Relaxed structures: KScPo2

In KScPo2, every Sc atom was replaced by La, Gd or Er. Each began in the structure of KScPo2, and the atoms and the lattice relaxed within its symmetry.

KScPo2 (P63/mmc), relaxed in PBEsol (our DFT code):
{"group": "P6_3/mmc", "cell": {"a": 4.336, "c": 16.645}, "sites": [["K", "2c", "1/3", "2/3", 0.25], ["Po", "4f", "1/3", "2/3", 0.6004], ["Sc", "2a", 0, 0, 0]]}

KScPo2 (P63/mmc), relaxed in SCAN+rVV10 (VASP):
{"group": "P6_3/mmc", "cell": {"a": 4.369, "c": 16.628}, "sites": [["K", "2c", "1/3", "2/3", 0.25], ["Po", "4f", "1/3", "2/3", 0.6006], ["Sc", "2a", 0, 0, 0]]}

KScPo2 (P63/mmc), relaxed in HSE06 (our DFT code):
{"group": "P6_3/mmc", "cell": {"a": 4.395, "c": 16.816}, "sites": [["K", "2c", "1/3", "2/3", 0.25], ["Po", "4f", "1/3", "2/3", 0.5995], ["Sc", "2a", 0, 0, 0]]}

KLaPo2 (P63/mmc), relaxed in r2SCAN (our DFT code):
{"group": "P6_3/mmc", "cell": {"a": 4.791, "c": 16.91}, "sites": [["K", "2c", "1/3", "2/3", 0.25], ["La", "2a", 0, 0, 0], ["Po", "4f", "1/3", "2/3", 0.6094]]}

KLaPo2 (P63/mmc), relaxed in HSE06 (our DFT code):
{"group": "P6_3/mmc", "cell": {"a": 4.775, "c": 16.964}, "sites": [["K", "2c", "1/3", "2/3", 0.25], ["La", "2a", 0, 0, 0], ["Po", "4f", "1/3", "2/3", 0.6089]]}

KLaPo2 (P63/mmc), relaxed in vdW-DF-C09 (SIESTA):
{"group": "P6_3/mmc", "cell": {"a": 4.708, "c": 16.616}, "sites": [["K", "2c", "1/3", "2/3", 0.25], ["La", "2a", 0, 0, 0], ["Po", "4f", "1/3", "2/3", 0.6116]]}

KGdPo2 (P63/mmc), spin-polarized, relaxed in r2SCAN (our DFT code):
{"group": "P6_3/mmc", "cell": {"a": 4.619, "c": 16.895}, "sites": [["Gd", "2a", 0, 0, 0], ["K", "2c", "1/3", "2/3", 0.25], ["Po", "4f", "1/3", "2/3", 0.6062]]}

KGdPo2 (P63/mmc), spin-polarized, relaxed in SCAN+rVV10 (VASP):
{"group": "P6_3/mmc", "cell": {"a": 4.564, "c": 16.72}, "sites": [["Gd", "2a", 0, 0, 0], ["K", "2c", "1/3", "2/3", 0.25], ["Po", "4f", "1/3", "2/3", 0.6067]]}

KGdPo2 (P63/mmc), spin-polarized, relaxed in HSE06 (our DFT code):
{"group": "P6_3/mmc", "cell": {"a": 4.613, "c": 16.961}, "sites": [["Gd", "2a", 0, 0, 0], ["K", "2c", "1/3", "2/3", 0.25], ["Po", "4f", "1/3", "2/3", 0.6059]]}

KErPo2 (P63/mmc), spin-polarized, relaxed in r2SCAN (our DFT code):
{"group": "P6_3/mmc", "cell": {"a": 4.554, "c": 17.057}, "sites": [["Er", "2a", 0, 0, 0], ["K", "2c", "1/3", "2/3", 0.25], ["Po", "4f", "1/3", "2/3", 0.6052]]}

KErPo2 (P63/mmc), spin-polarized, relaxed in HSE06 (our DFT code):
{"group": "P6_3/mmc", "cell": {"a": 4.563, "c": 16.88}, "sites": [["Er", "2a", 0, 0, 0], ["K", "2c", "1/3", "2/3", 0.25], ["Po", "4f", "1/3", "2/3", 0.604]]}
